Relaxed structures from a DFT study of interstitial O at the coincidence interface of RhAl(110) with O-terminated α-quartz SiO2(0001)

They can include metastable forms and reference structures, such as a clean host or a free molecule. Learned potentials proposed many of the starting structures, and made any amorphous part.

A periodic cell (Al64ORh64), relaxed in r2SCAN:
129
Lattice="11.9142 0 0 0 11.9142 0 0 0 11.9142" pbc="T T T"
O 1.484 1.475 0.004
Rh 5.992 2.974 0.004
Rh 8.89 2.973 0.004
Rh 3.123 3.114 0.004
Rh 11.76 3.115 0.004
Rh 2.978 5.985 0.004
Rh 5.963 5.957 0.004
Rh 8.919 5.958 0.004
Rh 11.904 5.987 0.004
Rh 2.978 8.884 0.004
Rh 5.963 8.913 0.004
Rh 8.919 8.914 0.004
Rh 11.904 8.887 0.003
Rh 3.124 11.756 0.003
Rh 11.758 11.757 0.004
Rh 5.993 11.898 0.004
Rh 8.89 11.897 0.004
Al 4.471 1.478 1.475
Al 7.441 1.478 1.491
Al 10.411 1.479 1.475
Al 1.484 4.466 1.475
Al 4.488 4.482 1.496
Al 7.441 4.459 1.496
Al 10.395 4.482 1.496
Al 1.484 7.436 1.491
Al 4.464 7.435 1.495
Al 7.441 7.436 1.499
Al 10.418 7.436 1.495
Al 1.484 10.406 1.474
Al 4.488 10.389 1.495
Al 7.441 10.412 1.496
Al 10.395 10.389 1.496
Al 1.484 1.479 1.726
Rh 2.986 2.98 2.993
Rh 5.954 2.969 2.987
Rh 8.928 2.969 2.986
Rh 11.897 2.98 2.993
Rh 2.974 5.948 2.987
Rh 5.955 5.949 2.987
Rh 8.927 5.949 2.987
Rh 11.908 5.949 2.986
Rh 2.974 8.922 2.986
Rh 5.955 8.922 2.987
Rh 8.927 8.922 2.987
Rh 11.908 8.923 2.986
Rh 2.986 11.891 2.993
Rh 5.955 11.903 2.986
Rh 8.929 11.903 2.987
Rh 11.897 11.891 2.993
Al 1.484 1.478 4.501
Al 4.464 1.478 4.471
Al 7.441 1.478 4.47
Al 10.419 1.479 4.471
Al 1.484 4.459 4.471
Al 4.468 4.463 4.477
Al 7.441 4.454 4.473
Al 10.415 4.463 4.476
Al 1.484 7.436 4.471
Al 4.46 7.436 4.473
Al 7.441 7.436 4.477
Al 10.423 7.436 4.472
Al 1.485 10.412 4.471
Al 4.468 10.409 4.476
Al 7.441 10.417 4.473
Al 10.414 10.409 4.476
Rh 2.978 2.973 5.96
Rh 5.954 2.967 5.961
Rh 8.928 2.967 5.961
Rh 11.904 2.973 5.961
Rh 2.973 5.949 5.961
Rh 5.953 5.947 5.961
Rh 8.93 5.947 5.961
Rh 11.91 5.949 5.961
Rh 2.973 8.922 5.961
Rh 5.953 8.924 5.961
Rh 8.93 8.924 5.961
Rh 11.91 8.923 5.961
Rh 2.978 11.898 5.961
Rh 5.954 11.904 5.961
Rh 8.928 11.904 5.961
Rh 11.904 11.898 5.961
Al 1.484 1.479 7.42
Al 4.468 4.463 7.446
Al 7.441 4.454 7.449
Al 10.414 4.463 7.446
Al 4.46 7.436 7.449
Al 7.441 7.436 7.445
Al 10.423 7.436 7.449
Al 4.468 10.408 7.445
Al 7.441 10.417 7.449
Al 10.414 10.409 7.445
Al 4.464 1.478 7.451
Al 7.441 1.479 7.451
Al 10.419 1.479 7.451
Al 1.484 4.459 7.451
Al 1.484 7.436 7.451
Al 1.484 10.412 7.451
Rh 2.985 2.98 8.929
Rh 5.954 2.968 8.935
Rh 8.928 2.969 8.936
Rh 11.897 2.98 8.929
Rh 2.974 5.949 8.935
Rh 5.955 5.949 8.935
Rh 8.928 5.949 8.934
Rh 11.908 5.949 8.935
Rh 2.974 8.922 8.935
Rh 5.955 8.922 8.934
Rh 8.927 8.922 8.934
Rh 11.908 8.923 8.935
Rh 2.985 11.891 8.929
Rh 5.954 11.902 8.935
Rh 8.928 11.903 8.935
Rh 11.897 11.891 8.929
Al 1.484 1.479 10.196
Al 4.471 1.478 10.446
Al 7.441 1.479 10.431
Al 10.411 1.479 10.447
Al 1.484 4.466 10.447
Al 4.487 4.482 10.426
Al 7.441 4.459 10.426
Al 10.395 4.483 10.427
Al 1.484 7.436 10.431
Al 4.464 7.436 10.427
Al 7.441 7.436 10.423
Al 10.418 7.436 10.427
Al 1.485 10.406 10.447
Al 4.488 10.389 10.426
Al 7.441 10.412 10.426
Al 10.394 10.389 10.426

A periodic cell (Al61O73Rh61Si30), relaxed in r2SCAN with the first 38 atoms held:
225
Lattice="0 8.4245 0 -14.8926 0 0 0.5693 0.2004 23.4122" pbc="T T T"
Al -10.177 3.389 0.026
Al -4.3 7.672 0.021
Rh -2.67 1.131 0.125
Al -13.15 7.569 0.123
Rh -14.691 1.071 0.217
Rh -8.863 1.084 0.192
Rh -11.723 1.167 0.22
Rh -5.828 1.233 0.186
Rh -11.788 5.259 0.218
Rh -14.634 5.407 0.199
Rh -8.808 5.444 0.193
Rh -5.75 5.397 0.224
Rh -2.781 5.425 0.198
Si -7.641 7.001 20.704
Si -2.621 7.114 20.727
Si -10.2 2.523 20.787
Si -0.187 2.791 20.788
Si -5.125 2.963 20.756
Si -12.622 6.789 20.821
O -1.437 8.027 21.31
O -3.936 3.695 21.536
O -11.61 2.44 21.59
O -14.025 6.661 21.62
O -8.972 6.839 21.62
O -6.437 7.47 21.654
O -1.427 2.673 21.831
O -6.325 2.757 21.832
O -9.073 2.814 21.922
O -14.063 3.468 21.922
O -3.625 6.866 21.979
O -11.574 7.216 22.04
Al -0.347 7.653 22.608
Al -12.498 3.417 22.828
Al -9.851 7.687 22.899
Al -3.614 3.521 23.243
Al -6.742 3.625 23.315
Al -0.682 3.595 23.274
Al -6.664 7.776 23.361
Al -1.288 1.228 2.142
Al -7.277 1.251 2.135
Al -4.258 1.259 2.083
Rh -2.771 3.329 2.106
Rh -14.691 3.355 2.125
Al -7.255 5.475 2.129
Al -1.296 5.46 2.114
Al -13.204 1.249 2.17
Al -10.227 1.24 2.175
Rh -11.707 3.336 2.186
Rh -8.719 3.367 2.158
Rh -5.759 3.363 2.154
Al -13.199 5.439 2.192
Al -10.232 5.468 2.168
Al -4.264 5.458 2.15
Rh -14.704 7.531 2.186
Rh -11.682 7.557 2.184
Rh -8.732 7.573 2.185
Rh -5.759 7.589 2.158
Rh -2.791 7.587 2.159
Rh -14.693 1.237 4.249
Rh -2.784 1.26 4.246
Al -13.203 3.344 4.214
Al -4.271 3.349 4.19
Al -1.286 3.347 4.174
Al -10.225 3.356 4.224
Al -7.233 3.361 4.224
Rh -2.781 5.447 4.234
Al -13.2 7.558 4.21
Al -7.254 7.574 4.219
Al -4.262 7.575 4.202
Al -1.302 7.557 4.216
Rh -11.708 1.245 4.292
Rh -8.731 1.269 4.278
Rh -5.758 1.255 4.253
Rh -14.698 5.454 4.266
Rh -11.708 5.463 4.282
Rh -8.728 5.464 4.278
Rh -5.759 5.476 4.261
Al -10.205 7.565 4.252
Rh -14.697 3.341 6.292
Rh -2.788 3.345 6.29
Rh -11.709 3.369 6.336
Rh -8.731 3.367 6.34
Rh -5.758 3.361 6.333
Rh -14.69 7.56 6.311
Rh -11.713 7.554 6.347
Rh -8.722 7.575 6.349
Rh -5.763 7.573 6.329
Rh -2.791 7.561 6.299
Al -13.205 1.238 6.366
Al -10.208 1.25 6.387
Al -4.277 1.244 6.368
Al -1.293 1.234 6.352
Al -7.24 1.25 6.392
Al -13.2 5.455 6.376
Al -10.219 5.46 6.395
Al -7.237 5.468 6.387
Al -4.27 5.458 6.361
Al -1.306 5.452 6.351
Rh -14.666 1.227 8.435
Rh -2.761 1.208 8.403
Rh -11.702 1.266 8.371
Al -13.234 3.346 8.406
Al -4.27 3.343 8.415
Al -1.308 3.319 8.36
Al -7.253 3.351 8.435
Rh -2.793 5.45 8.38
Rh 0.193 5.445 8.381
Rh -8.717 5.483 8.439
Al -10.233 7.565 8.448
Al -4.313 7.556 8.439
Al -1.264 7.565 8.396
Rh -8.737 1.243 8.458
Rh -5.754 1.237 8.454
Al -10.205 3.35 8.469
Rh -11.717 5.437 8.487
Rh -5.756 5.476 8.463
Al -13.219 7.557 8.451
Al -7.215 7.586 8.507
Rh 0.087 3.413 10.311
Rh -11.79 3.284 10.361
Rh -8.714 3.31 10.395
Rh -5.727 3.297 10.391
Rh -2.815 3.387 10.359
Rh 0.14 7.378 10.419
Rh -11.771 7.528 10.382
Rh -8.754 7.503 10.396
Rh -2.743 7.451 10.351
Rh -5.705 7.578 10.541
Al -4.082 1.189 10.706
Al -13.232 5.414 10.728
Al -10.195 5.44 10.696
Al -7.253 5.528 10.671
Al -13.547 1.19 10.835
Rh -1.341 1.219 10.768
Al -10.113 1.266 10.813
Al -1.379 5.365 10.842
Al -7.13 1.271 10.947
Al -4.251 5.489 10.875
O -11.828 1.22 11.247
O -9.574 0.215 12.146
O -12.659 4.464 12.153
O -7.124 4.67 12.231
O -14.231 1.437 12.431
O -10.43 5.707 12.418
O -4.137 1.39 12.551
Al -1.823 7.419 12.606
O -7.425 1.486 12.693
Al -4.006 3.221 12.667
O -4.598 5.059 12.675
O -1.515 5.577 12.681
O -5.517 7.575 12.765
Si -11.511 4.866 13.262
Si -8.607 0.628 13.384
Si -6.066 4.81 13.426
Si -4.579 0.15 13.529
O -2.582 3.32 13.616
O -0.461 7.8 13.558
Si -14.255 0.514 13.759
O -10.753 3.592 13.921
O -5.455 3.328 14.001
Si -1.67 4.57 13.966
O -3.112 7.77 13.993
O -8.035 7.714 14.061
O -12.847 8.206 14.162
O -9.51 1.383 14.502
O -0.254 4.021 14.509
O -12.257 5.648 14.458
O -6.747 5.511 14.705
O -5.012 0.909 14.901
O 0.247 1.427 15.024
Si -10.294 2.637 15.136
O -2.357 5.495 15.11
Si -12.665 6.995 15.232
Si -7.68 6.743 15.27
Si -5.391 2.402 15.391
Si -2.808 6.984 15.477
Si -0.194 2.836 15.618
O -11.627 2.244 15.972
O -6.845 2.416 16.025
O -9.068 6.312 15.989
O -14.054 6.793 16.043
O -9.282 3.328 16.21
O -4.22 6.95 16.202
O -1.649 2.663 16.277
O -11.515 7.291 16.324
O -4.273 3.035 16.364
O -6.794 7.486 16.39
O -1.664 7.681 16.363
O -14.006 3.25 16.727
Si -7.934 3.037 17.046
Si -10.106 6.996 17.038
Si -0.284 7.221 17.111
Si -12.527 2.821 17.183
Si -2.899 2.954 17.233
Si -5.426 7.326 17.211
O -7.39 4.429 17.645
O -9.586 8.43 17.567
O -11.898 4.165 17.796
O -5.152 0.324 17.915
O -2.632 4.329 18.037
O 0.211 8.473 18.005
O -0.562 5.952 18.069
O -12.62 1.689 18.33
O -2.991 1.751 18.297
O -8.115 2.004 18.27
O -5.515 6.133 18.284
O -10.245 6.054 18.355
Si -8.857 0.689 18.83
Si -6.461 4.963 18.857
Si -4.041 0.758 19.009
Si -11.1 4.854 19.004
Si -1.445 4.936 18.958
Si -13.63 0.672 19.055
O -5.561 3.755 19.415
O -0.484 3.759 19.535
O -3.292 7.835 19.455
O -7.832 8.072 19.498
O -10.177 3.763 19.738
O -12.714 7.941 19.71
O -9.91 1.151 19.981
O -7.367 5.546 20.048
O -12.141 5.426 20.12
O 0.457 1.433 20.233
O -2.077 5.683 20.224
O -4.704 1.469 20.279

A periodic cell (Al61O73Rh61Si30), relaxed in r2SCAN with the first 38 atoms held:
225
Lattice="0 8.4245 0 -14.8926 0 0 0.5693 0.2004 23.4122" pbc="T T T"
Al -10.177 3.389 0.026
Al -4.3 7.672 0.021
Rh -2.67 1.131 0.125
Al -13.15 7.569 0.123
Rh -14.691 1.071 0.217
Rh -8.863 1.084 0.192
Rh -11.723 1.167 0.22
Rh -5.828 1.233 0.186
Rh -11.788 5.259 0.218
Rh -14.634 5.407 0.199
Rh -8.808 5.444 0.193
Rh -5.75 5.397 0.224
Rh -2.781 5.425 0.198
Si -7.641 7.001 20.704
Si -2.621 7.114 20.727
Si -10.2 2.523 20.787
Si -0.187 2.791 20.788
Si -5.125 2.963 20.756
Si -12.622 6.789 20.821
O -1.437 8.027 21.31
O -3.936 3.695 21.536
O -11.61 2.44 21.59
O -14.025 6.661 21.62
O -8.972 6.839 21.62
O -6.437 7.47 21.654
O -1.427 2.673 21.831
O -6.325 2.757 21.832
O -9.073 2.814 21.922
O -14.063 3.468 21.922
O -3.625 6.866 21.979
O -11.574 7.216 22.04
Al -0.347 7.653 22.608
Al -12.498 3.417 22.828
Al -9.851 7.687 22.899
Al -3.614 3.521 23.243
Al -6.742 3.625 23.315
Al -0.682 3.595 23.274
Al -6.664 7.776 23.361
Al -1.288 1.235 2.141
Al -7.279 1.257 2.134
Al -4.257 1.265 2.081
Rh -2.77 3.335 2.106
Rh -14.691 3.361 2.126
Al -7.255 5.48 2.129
Al -4.265 5.464 2.15
Al -1.297 5.466 2.114
Al -10.227 1.246 2.174
Al -13.204 1.256 2.169
Rh -11.709 3.342 2.182
Rh -8.72 3.372 2.156
Rh -5.759 3.368 2.152
Al -13.199 5.446 2.192
Al -10.231 5.475 2.165
Rh -14.704 7.536 2.186
Rh -11.683 7.563 2.181
Rh -8.731 7.578 2.183
Rh -5.759 7.594 2.157
Rh -2.791 7.592 2.159
Rh -14.691 1.247 4.247
Rh -5.76 1.264 4.249
Rh -2.785 1.269 4.243
Al -13.201 3.354 4.215
Al -10.225 3.365 4.22
Al -7.237 3.371 4.22
Al -4.272 3.36 4.188
Al -1.284 3.356 4.177
Rh -2.781 5.457 4.233
Al -13.198 7.567 4.206
Al -10.202 7.575 4.246
Al -7.256 7.583 4.216
Al -4.264 7.583 4.2
Al -1.302 7.565 4.214
Rh -11.707 1.256 4.284
Rh -8.733 1.28 4.277
Rh -14.696 5.461 4.267
Rh -11.705 5.471 4.277
Rh -8.729 5.472 4.275
Rh -5.76 5.485 4.26
Al -1.294 1.249 6.345
Rh -14.691 3.344 6.298
Rh -11.704 3.37 6.333
Rh -8.734 3.381 6.338
Rh -5.766 3.378 6.327
Rh -2.793 3.361 6.285
Al -1.305 5.464 6.341
Rh -14.685 7.582 6.307
Rh -11.708 7.576 6.332
Rh -8.724 7.588 6.345
Rh -5.768 7.582 6.327
Rh -2.794 7.575 6.293
Al -13.196 1.251 6.372
Al -10.211 1.264 6.392
Al -7.241 1.263 6.384
Al -4.289 1.258 6.354
Al -13.194 5.466 6.367
Al -10.218 5.472 6.391
Al -7.245 5.483 6.388
Al -4.27 5.473 6.361
Rh 0.195 5.459 8.328
Rh -14.682 1.239 8.428
Rh -2.796 1.231 8.37
Rh -11.697 1.267 8.426
Rh -8.728 1.263 8.445
Rh -5.76 1.253 8.444
Al -1.31 3.333 8.357
Al -13.196 3.356 8.417
Al -7.259 3.37 8.432
Al -4.292 3.365 8.404
Rh -8.724 5.499 8.447
Rh -2.785 5.471 8.376
Al -13.196 7.565 8.44
Al -10.23 7.582 8.435
Al -4.321 7.572 8.434
Al -1.275 7.582 8.386
Al -10.213 3.372 8.474
Rh -11.716 5.454 8.458
Rh -5.759 5.491 8.47
Al -7.222 7.603 8.508
Rh -2.837 3.418 10.343
Rh 0.115 3.365 10.295
Rh -11.744 3.239 10.399
Rh -8.709 3.323 10.392
Rh -5.757 3.284 10.396
Rh -11.737 7.533 10.381
Rh -2.744 7.464 10.351
Rh 0.161 7.491 10.377
Rh -8.767 7.551 10.399
Rh -5.71 7.607 10.545
Al -13.318 1.214 10.697
Al -4.081 1.212 10.718
Rh -1.364 1.249 10.663
Al -10.246 1.295 10.711
Al -7.26 5.561 10.66
Al -10.122 5.473 10.784
Al -7.193 1.258 10.94
Al -12.942 5.43 10.891
Al -4.321 5.503 10.859
Al -1.561 5.369 11.02
O 0.218 5.401 11.102
O -9.858 0.311 12.154
O -12.443 4.373 12.24
O -7.131 4.651 12.195
O -13.486 1.409 12.412
O -10.25 5.668 12.533
O -4.117 1.423 12.564
Al -1.829 7.544 12.626
O -7.594 1.449 12.66
Al -3.99 3.258 12.656
O -4.634 5.075 12.666
O -1.661 5.71 12.823
O -5.495 7.612 12.786
O -0.315 8.004 13.259
Si -8.771 0.582 13.35
Si -11.334 4.812 13.357
Si -6.096 4.799 13.411
Si -4.56 0.19 13.547
Si -14.003 0.561 13.665
O -2.614 3.379 13.672
O -8.154 7.63 13.936
O -5.481 3.331 13.993
O -10.591 3.533 13.993
O -3.067 7.844 14.036
Si -1.735 4.639 14.059
O -12.762 8.111 14.254
O -0.293 4.101 14.546
O -12.136 5.569 14.543
O -9.537 1.259 14.612
O -6.787 5.513 14.676
O 0.339 1.515 14.846
O -5.008 0.938 14.913
Si -10.268 2.555 15.22
O -2.419 5.516 15.237
Si -7.727 6.756 15.204
Si -12.63 6.897 15.305
Si -5.379 2.431 15.395
Si -2.814 7.037 15.524
Si -0.173 2.839 15.567
O -11.647 2.224 16.001
O -9.082 6.329 15.992
O -14.069 6.699 16.028
O -6.817 2.437 16.061
O -1.618 2.579 16.239
O -4.227 7.05 16.229
O -4.238 3.058 16.341
O -9.285 3.244 16.309
O -6.815 7.537 16.289
O -1.617 7.719 16.35
O -11.55 7.229 16.454
O -14.014 3.225 16.718
Si -7.908 3.012 17.102
Si -10.092 6.989 17.081
Si -0.255 7.215 17.106
Si -12.534 2.84 17.201
Si -2.86 2.918 17.2
Si -5.489 7.373 17.185
O -9.586 8.439 17.583
O -7.412 4.425 17.679
O -11.902 4.203 17.779
O -5.22 0.345 17.941
O 0.293 8.48 17.949
O -2.573 4.284 18.014
O -0.568 5.987 18.101
O -5.576 6.159 18.234
O -3.003 1.711 18.255
O -8.054 1.979 18.327
O -12.608 1.746 18.387
O -10.184 6.041 18.398
Si -8.848 0.683 18.849
Si -6.463 4.971 18.864
Si -4.062 0.751 19
Si -11.091 4.856 19.003
Si -1.435 4.934 18.962
Si -13.612 0.686 19.058
O -5.539 3.777 19.416
O -0.458 3.777 19.546
O -3.311 7.83 19.457
O -7.828 8.047 19.487
O -10.185 3.744 19.723
O -12.706 7.953 19.721
O -9.9 1.142 19.998
O -12.136 5.431 20.115
O -7.351 5.539 20.074
O 0.427 1.422 20.219
O -2.099 5.675 20.216
O -4.695 1.476 20.275

A periodic cell (Al61O73Rh61Si30), relaxed in r2SCAN with the first 38 atoms held:
225
Lattice="0 8.4245 0 -14.8926 0 0 0.5693 0.2004 23.4122" pbc="T T T"
Al -10.177 3.389 0.026
Al -4.3 7.672 0.021
Rh -2.67 1.131 0.125
Al -13.15 7.569 0.123
Rh -14.691 1.071 0.217
Rh -8.863 1.084 0.192
Rh -11.723 1.167 0.22
Rh -5.828 1.233 0.186
Rh -11.788 5.259 0.218
Rh -14.634 5.407 0.199
Rh -8.808 5.444 0.193
Rh -5.75 5.397 0.224
Rh -2.781 5.425 0.198
Si -7.641 7.001 20.704
Si -2.621 7.114 20.727
Si -10.2 2.523 20.787
Si -0.187 2.791 20.788
Si -5.125 2.963 20.756
Si -12.622 6.789 20.821
O -1.437 8.027 21.31
O -3.936 3.695 21.536
O -11.61 2.44 21.59
O -14.025 6.661 21.62
O -8.972 6.839 21.62
O -6.437 7.47 21.654
O -1.427 2.673 21.831
O -6.325 2.757 21.832
O -9.073 2.814 21.922
O -14.063 3.468 21.922
O -3.625 6.866 21.979
O -11.574 7.216 22.04
Al -0.347 7.653 22.608
Al -12.498 3.417 22.828
Al -9.851 7.687 22.899
Al -3.614 3.521 23.243
Al -6.742 3.625 23.315
Al -0.682 3.595 23.274
Al -6.664 7.776 23.361
Al -1.283 1.238 2.142
Al -7.278 1.259 2.133
Al -4.252 1.268 2.079
Rh -2.766 3.339 2.107
Rh -14.688 3.364 2.126
Al -7.254 5.483 2.128
Al -1.294 5.47 2.116
Al -10.228 1.248 2.173
Al -13.203 1.258 2.171
Rh -11.707 3.345 2.183
Rh -8.719 3.375 2.156
Rh -5.756 3.371 2.152
Al -13.197 5.45 2.194
Al -10.232 5.477 2.167
Al -4.26 5.467 2.151
Rh -14.701 7.54 2.189
Rh -11.682 7.565 2.183
Rh -8.731 7.58 2.184
Rh -5.755 7.595 2.157
Rh -2.786 7.594 2.161
Rh -5.755 1.267 4.242
Rh -2.775 1.273 4.243
Al -13.2 3.359 4.217
Al -10.228 3.37 4.22
Al -7.233 3.375 4.218
Al -4.262 3.363 4.186
Al -1.274 3.361 4.176
Rh -2.773 5.461 4.239
Al -13.196 7.572 4.212
Al -7.254 7.586 4.217
Al -4.253 7.587 4.204
Al -1.294 7.57 4.221
Rh -14.687 1.252 4.254
Rh -11.705 1.261 4.286
Rh -8.734 1.283 4.274
Rh -14.692 5.468 4.271
Rh -11.706 5.477 4.283
Rh -8.727 5.476 4.275
Rh -5.755 5.491 4.256
Al -10.205 7.579 4.251
Al -4.267 1.262 6.336
Rh -14.684 3.364 6.307
Rh -11.706 3.376 6.337
Rh -8.739 3.386 6.332
Rh -5.755 3.391 6.311
Rh -2.768 3.365 6.286
Rh -14.677 7.578 6.32
Rh -11.71 7.585 6.342
Rh -8.725 7.592 6.348
Rh -5.761 7.584 6.32
Rh -2.774 7.578 6.304
Al -13.189 1.258 6.373
Al -10.212 1.267 6.401
Al -7.244 1.269 6.362
Al -1.287 1.252 6.358
Al -13.197 5.475 6.387
Al -10.22 5.481 6.391
Al -7.24 5.49 6.386
Al -4.261 5.481 6.356
Al -1.283 5.473 6.363
Rh -5.754 1.274 8.342
Rh -14.659 1.244 8.416
Rh -2.796 1.229 8.397
Rh -11.7 1.275 8.439
Rh -8.711 1.264 8.45
Al -1.279 3.335 8.378
Al -13.205 3.374 8.426
Al -7.28 3.386 8.405
Al -4.234 3.378 8.377
Rh -14.684 5.478 8.423
Rh -8.732 5.503 8.448
Rh -5.75 5.492 8.444
Rh -2.768 5.475 8.376
Al -10.233 7.595 8.446
Al -4.31 7.572 8.431
Al -1.234 7.597 8.431
Al -10.224 3.373 8.473
Rh -11.707 5.467 8.456
Al -13.205 7.571 8.473
Al -7.217 7.596 8.51
Rh -5.716 3.396 10.287
Rh 0.13 3.4 10.341
Rh -11.768 3.276 10.402
Rh -8.725 3.329 10.386
Rh -2.801 3.43 10.358
Rh -2.734 7.43 10.354
Rh -11.739 7.537 10.395
Rh -8.764 7.541 10.408
Rh 0.191 7.425 10.491
Rh -5.695 7.461 10.536
Al -13.294 1.227 10.725
Rh -1.308 1.231 10.665
Al -10.282 1.295 10.716
Al -7.241 5.51 10.673
O -5.667 1.34 10.837
Al -13.195 5.434 10.78
Al -10.186 5.463 10.776
Al -3.871 1.182 10.854
Al -1.315 5.376 10.878
Al -4.275 5.468 10.876
Al -7.408 1.26 11.055
O -9.908 0.283 12.159
O -12.626 4.468 12.194
O -7.17 4.686 12.256
O -13.366 1.488 12.452
O -10.355 5.632 12.519
Al -1.772 7.47 12.584
O -3.909 1.445 12.674
Al -3.932 3.284 12.716
O -4.618 5.071 12.69
O -1.387 5.666 12.746
O -7.705 1.474 12.772
O -5.428 7.664 12.81
O -0.223 8.054 13.037
Si -11.469 4.789 13.314
Si -8.862 0.544 13.399
Si -6.089 4.79 13.426
Si -4.465 0.2 13.581
Si -13.943 0.574 13.627
O -2.518 3.434 13.65
O -10.752 3.468 13.927
O -8.2 7.598 13.95
O -5.451 3.31 13.99
Si -1.569 4.641 14.013
O -2.974 7.808 14.031
O -12.746 8.082 14.232
O -0.179 4.026 14.546
O -9.667 1.199 14.641
O -12.199 5.528 14.555
O -6.755 5.503 14.707
O 0.307 1.423 14.846
O -4.928 0.933 14.954
Si -10.337 2.555 15.186
O -2.238 5.546 15.179
Si -7.715 6.742 15.213
Si -12.642 6.88 15.3
Si -5.36 2.421 15.406
Si -2.757 7.014 15.522
Si -0.168 2.764 15.572
O -11.672 2.233 16.036
O -6.812 2.42 16.042
O -9.055 6.312 16.025
O -14.09 6.724 16.017
O -1.639 2.552 16.201
O -9.282 3.263 16.202
O -4.196 6.964 16.183
O -6.782 7.547 16.263
O -4.239 3.086 16.353
O -11.547 7.196 16.438
O -1.627 7.733 16.41
O -14.054 3.131 16.769
Si -7.931 3.011 17.048
Si -10.093 6.97 17.085
Si -0.243 7.237 17.129
Si -5.449 7.345 17.145
Si -12.55 2.836 17.241
Si -2.848 2.93 17.19
O -9.608 8.421 17.592
O -7.423 4.408 17.659
O -11.946 4.222 17.788
O -5.158 0.32 17.891
O 0.323 8.51 17.944
O -2.523 4.308 17.97
O -0.522 6.012 18.137
O -5.574 6.141 18.201
O -2.991 1.745 18.271
O -8.105 1.981 18.273
O -12.574 1.762 18.445
O -10.196 6.029 18.404
Si -8.859 0.68 18.843
Si -6.473 4.964 18.842
Si -4.046 0.757 18.988
Si -11.108 4.852 19.009
Si -1.414 4.946 18.96
Si -13.595 0.695 19.076
O -5.547 3.781 19.418
O -0.451 3.778 19.547
O -3.297 7.84 19.456
O -7.825 8.064 19.493
O -10.197 3.734 19.712
O -12.699 7.947 19.72
O -9.898 1.141 20.003
O -7.358 5.55 20.047
O -12.142 5.423 20.129
O 0.426 1.417 20.231
O -2.107 5.674 20.206
O -4.712 1.477 20.251
